Relaxed structures: R3m MoS2(0001) on P41212 SiO2(101)

9 cells of MoS2(0001) on 2 of SiO2(101), with [1-210] along [1-1-1]; the film is strained by +3.9% and +2.5% in the plane and −1.4% along its normal. The learned potential PET-MAD placed the film on the substrate, for up to three pairs of terminations. DFT then relaxed up to 6 Å on each side of the interface, with the rest of the substrate held and the rest of the film rigid, and the same atoms of each slab alone.

The strained slab of R3m MoS2(0001) alone (36 Mo and 72 S atoms), relaxed in r2SCAN+rVV10:
108
Lattice="4.9536 8.4577 0 -4.9536 8.4577 0 0 0 34.56" pbc="T T F"
S -0.202 2.769 6.617
S -1.854 5.588 6.617
S 1.449 5.588 6.617
S -3.505 8.407 6.617
S -0.202 8.407 6.617
S 3.1 8.407 6.617
S -1.854 11.226 6.617
S 1.449 11.226 6.617
S -0.203 14.046 6.617
Mo -0.203 4.652 8.14
Mo -1.854 7.472 8.14
Mo 1.449 7.472 8.14
Mo -3.505 10.291 8.14
Mo -0.203 10.291 8.14
Mo 3.1 10.291 8.14
Mo -1.854 13.11 8.14
Mo 1.449 13.11 8.14
Mo -0.202 15.929 8.14
S -0.202 2.769 9.662
S -1.854 5.588 9.662
S 1.449 5.588 9.662
S -3.505 8.407 9.662
S -0.202 8.407 9.662
S 3.1 8.407 9.662
S -1.854 11.226 9.662
S 1.449 11.226 9.662
S -0.203 14.046 9.662
S -0.204 0.881 12.694
S -1.855 3.7 12.694
S 1.448 3.7 12.694
S -3.506 6.519 12.694
S -0.204 6.519 12.694
S 3.099 6.519 12.694
S -1.855 9.338 12.694
S 1.448 9.338 12.694
S -0.204 12.158 12.694
Mo -0.202 2.764 14.223
Mo -1.854 5.583 14.223
Mo 1.449 5.583 14.223
Mo -3.505 8.402 14.223
Mo -0.202 8.402 14.223
Mo 3.1 8.402 14.223
Mo -1.854 11.222 14.223
Mo 1.449 11.222 14.223
Mo -0.202 14.041 14.223
S -0.202 0.881 15.749
S -1.854 3.7 15.749
S 1.449 3.7 15.749
S -3.505 6.52 15.749
S -0.202 6.52 15.749
S 3.1 6.52 15.749
S -1.854 9.339 15.749
S 1.449 9.339 15.749
S -0.202 12.158 15.749
S -0.204 4.64 18.811
S -1.855 7.459 18.811
S 1.448 7.459 18.811
S -3.506 10.278 18.811
S -0.204 10.278 18.811
S 3.099 10.278 18.811
S -1.855 13.097 18.811
S 1.448 13.097 18.811
S -0.204 15.917 18.811
Mo -0.202 0.884 20.339
Mo -1.854 3.704 20.339
Mo 1.449 3.704 20.339
Mo -3.505 6.523 20.339
Mo -0.202 6.523 20.339
Mo 3.1 6.523 20.339
Mo -1.854 9.342 20.339
Mo 1.449 9.342 20.339
Mo -0.202 12.162 20.339
S -0.202 4.64 21.866
S -1.854 7.459 21.866
S 1.449 7.459 21.866
S -3.505 10.279 21.866
S -0.202 10.279 21.866
S 3.1 10.279 21.866
S -1.854 13.098 21.866
S 1.449 13.098 21.866
S -0.202 15.917 21.866
S -0.203 2.749 24.887
S -1.854 5.568 24.887
S 1.448 5.568 24.887
S -3.505 8.387 24.887
S -0.203 8.387 24.887
S 3.1 8.387 24.887
S -1.854 11.207 24.887
S 1.448 11.207 24.887
S -0.203 14.026 24.887
Mo -0.203 4.633 26.414
Mo -1.854 7.452 26.414
Mo 1.449 7.452 26.414
Mo -3.505 10.272 26.414
Mo -0.203 10.272 26.414
Mo 3.1 10.272 26.414
Mo -1.854 13.091 26.414
Mo 1.449 13.091 26.414
Mo -0.203 15.91 26.414
S -0.202 2.749 27.941
S -1.854 5.569 27.941
S 1.449 5.569 27.941
S -3.505 8.388 27.941
S -0.202 8.388 27.941
S 3.1 8.388 27.941
S -1.854 11.207 27.941
S 1.449 11.207 27.941
S -0.202 14.026 27.941
